Relaxed structures: F-43m GaAs(110) on R3m BaTiO3(11-20)

3 cells of GaAs(110) on 3 of BaTiO3(11-20), with [1-1-2] along [0001]; the film is strained by +0.4% and +0.1% in the plane and +0.0% along its normal. The learned potential PET-MAD placed the film on the substrate, for up to three pairs of terminations. DFT then relaxed up to 6 Å on each side of the interface, with the rest of the substrate held and the rest of the film rigid, and the same atoms of each slab alone.

The interface (36 As, 21 Ba, 36 Ga, 63 O and 21 Ti atoms), relaxed in r2SCAN+rVV10:
177
Lattice="4.0169 5.6645 0 -7.9878 5.6645 0 0 0 57.6" pbc="T T F"
O -2.026 4.232 7.12
O 1.975 4.232 7.12
O -2.011 9.896 7.12
Ba -4.006 5.642 8.152
Ba -0.004 5.642 8.152
Ba 3.998 5.642 8.152
O -0.041 2.667 8.296
O -4.027 8.331 8.296
O -0.026 8.331 8.296
Ti -1.997 3.031 8.375
Ti 2.004 3.031 8.375
Ti -1.982 8.695 8.375
O -6.03 6.909 9.636
O -2.029 6.909 9.636
O 1.973 6.909 9.636
O -2.031 4.158 9.787
O 1.97 4.158 9.787
O -2.016 9.822 9.787
O -4.062 5.613 11.097
O -0.061 5.613 11.097
O 3.941 5.613 11.097
Ti -5.93 5.744 11.094
Ti -1.928 5.744 11.094
Ti 2.073 5.744 11.094
Ba 0.005 2.823 11.15
Ba -3.982 8.488 11.15
Ba 0.02 8.488 11.15
O -6.026 7.002 12.515
O -2.025 7.002 12.515
O 1.977 7.002 12.515
O -2.033 4.17 12.55
O 1.969 4.17 12.55
O -2.017 9.834 12.55
O -0.06 2.771 13.946
Ti -1.955 2.886 13.946
Ti 2.047 2.886 13.946
Ba -3.989 5.661 13.946
Ba 0.013 5.661 13.946
Ba 4.014 5.661 13.946
O -4.047 8.436 13.946
O -0.045 8.436 13.946
Ti -1.939 8.551 13.946
O -2.033 4.17 15.342
O 1.969 4.17 15.342
O -2.017 9.834 15.342
O -6.026 7.002 15.377
O -2.025 7.002 15.377
O 1.977 7.002 15.377
Ba 0.005 2.829 16.773
O -4.054 5.604 16.773
O -0.053 5.604 16.773
O 3.949 5.604 16.773
Ti -5.949 5.718 16.773
Ti -1.947 5.719 16.773
Ti 2.054 5.719 16.773
Ba -3.981 8.493 16.773
Ba 0.02 8.493 16.773
O -2.033 4.17 18.204
O 1.969 4.17 18.204
O -6.026 7.002 18.169
O -2.025 7.002 18.169
O 1.977 7.002 18.169
O -2.017 9.834 18.204
O -0.06 2.771 19.6
Ti -1.955 2.886 19.6
Ti 2.047 2.886 19.6
Ba -3.989 5.661 19.6
Ba 0.013 5.661 19.6
Ba 4.014 5.661 19.6
O -4.047 8.436 19.6
O -0.045 8.436 19.6
Ti -1.939 8.551 19.6
O -2.008 4.222 21.015
O 1.991 4.211 21.043
O -6.017 7.02 21.116
O -2.016 7.038 21.065
O 1.99 7.051 21.103
O -2.003 9.864 21.077
Ti -1.973 5.65 22.331
Ba 0 2.791 22.384
Ti -6.011 5.649 22.414
O -0.021 5.628 22.438
Ti 1.973 5.689 22.404
Ba -3.987 8.469 22.395
Ba 0.013 8.463 22.399
O -4.01 5.608 22.473
O 3.973 5.611 22.509
O -1.971 4.161 23.814
O 1.911 4.208 23.896
O -1.976 7.001 23.913
O -6.031 6.973 23.996
O 1.952 6.954 24.012
O -2.039 9.907 24.056
Ti -1.945 2.913 25.117
Ti 2.011 2.861 25.081
Ti -1.886 8.353 25.144
O -0.069 2.652 25.238
Ba -3.911 5.635 25.182
O -4.124 8.469 25.21
O -0.017 8.467 25.229
Ba 3.965 5.595 25.256
Ba -0.005 5.601 25.495
O -1.938 4.187 26.525
O 1.854 3.834 26.764
O -2.19 7.539 26.782
As 1.119 7.227 28.17
Ga -2.501 3.967 28.287
As -4.497 5.41 28.268
Ga -3.321 7.564 28.252
As -5.199 9.34 28.299
Ga 3.052 6.041 28.825
Ga 1.198 3.208 30.228
As -0.881 4.508 30.15
Ga -0.14 6.835 30.249
As -2.138 8.284 30.286
Ga -5.47 4.976 30.384
As -7.364 6.501 30.492
Ga -2.1 4.035 32.248
As 2.525 3.607 32.264
As -4.104 5.453 32.325
As 1.164 7.356 32.269
Ga -3.468 7.821 32.282
Ga 3.153 5.968 32.355
As 0.517 0.753 34.287
Ga 1.191 3.113 34.287
As -0.806 4.529 34.287
Ga -5.473 5.001 34.287
Ga -0.133 6.889 34.287
As -2.13 8.305 34.287
As 2.526 3.585 36.284
Ga -2.141 4.057 36.284
As -4.138 5.473 36.284
Ga 3.199 5.945 36.284
As 1.202 7.361 36.284
Ga -3.465 7.833 36.284
As 0.517 0.753 38.282
Ga 1.191 3.113 38.282
As -0.806 4.529 38.282
Ga -5.473 5.001 38.282
Ga -0.133 6.889 38.282
As -2.13 8.305 38.282
As 2.526 3.585 40.279
Ga -2.141 4.057 40.279
As -4.138 5.473 40.279
Ga 3.199 5.945 40.279
As 1.202 7.361 40.279
Ga -3.465 7.833 40.279
As 0.517 0.753 42.277
Ga 1.191 3.113 42.277
As -0.806 4.529 42.277
Ga -5.473 5.001 42.277
Ga -0.133 6.889 42.277
As -2.13 8.305 42.277
As 2.526 3.585 44.274
Ga -2.141 4.057 44.274
As -4.138 5.473 44.274
Ga 3.199 5.945 44.274
As 1.202 7.361 44.274
Ga -3.465 7.833 44.274
As 0.496 0.742 46.286
Ga 1.178 3.103 46.254
As -0.828 4.518 46.286
Ga -5.486 4.991 46.254
Ga -0.146 6.879 46.254
As -2.152 8.294 46.286
As 2.538 3.581 48.251
Ga -2.125 4.053 48.35
As -4.127 5.469 48.251
Ga 3.216 5.941 48.35
As 1.214 7.357 48.251
Ga -3.449 7.829 48.35
Ga 0.81 2.967 49.83
Ga -5.854 4.855 49.83
Ga -0.514 6.744 49.83
As 0.35 0.684 50.499
As -0.973 4.461 50.499
As -2.297 8.237 50.499

The strained slab of F-43m GaAs(110) alone (36 As and 36 Ga atoms), relaxed in r2SCAN+rVV10:
72
Lattice="4.0169 5.6645 0 -7.9878 5.6645 0 0 0 35.84" pbc="T T F"
As 2.332 3.541 6.711
As -4.332 5.429 6.711
As 1.008 7.317 6.711
Ga -2.551 3.934 7.383
Ga 2.79 5.823 7.383
Ga -3.875 7.711 7.383
Ga 1.182 3.135 8.856
Ga -5.483 5.023 8.855
Ga -0.142 6.911 8.855
As 0.503 0.774 8.952
As -0.821 4.55 8.952
As -2.144 8.326 8.952
As 2.477 3.593 10.912
Ga -2.18 4.067 10.948
As -4.187 5.481 10.911
Ga 3.16 5.955 10.948
As 1.154 7.369 10.911
Ga -3.504 7.843 10.948
As 0.487 0.769 12.926
Ga 1.16 3.129 12.926
As -0.836 4.545 12.926
Ga -5.504 5.018 12.926
Ga -0.163 6.906 12.926
As -2.16 8.322 12.926
As 2.496 3.602 14.924
Ga -2.172 4.074 14.924
As -4.169 5.49 14.924
Ga 3.169 5.962 14.924
As 1.172 7.378 14.924
Ga -3.495 7.85 14.924
As 0.487 0.769 16.921
Ga 1.16 3.129 16.921
As -0.836 4.545 16.921
Ga -5.504 5.018 16.921
Ga -0.163 6.906 16.921
As -2.16 8.322 16.921
As 2.496 3.602 18.919
Ga -2.172 4.074 18.919
As -4.169 5.49 18.919
Ga 3.169 5.962 18.919
As 1.172 7.378 18.919
Ga -3.495 7.85 18.919
As 0.487 0.769 20.916
Ga 1.16 3.129 20.916
As -0.836 4.545 20.916
Ga -5.504 5.018 20.916
Ga -0.163 6.906 20.916
As -2.16 8.322 20.916
As 2.496 3.602 22.913
Ga -2.172 4.074 22.913
As -4.169 5.49 22.913
Ga 3.169 5.962 22.913
As 1.172 7.378 22.913
Ga -3.495 7.85 22.913
As 0.465 0.758 24.925
Ga 1.148 3.12 24.894
As -0.858 4.535 24.925
Ga -5.516 5.008 24.894
Ga -0.176 6.896 24.894
As -2.182 8.311 24.925
As 2.507 3.597 26.89
As -4.157 5.486 26.89
As 1.183 7.374 26.89
Ga -2.155 4.07 26.989
Ga 3.185 5.958 26.989
Ga -3.479 7.846 26.989
Ga 0.779 2.984 28.469
Ga -5.885 4.872 28.469
Ga -0.544 6.76 28.469
As 0.32 0.701 29.138
As -1.004 4.477 29.138
As -2.327 8.254 29.138
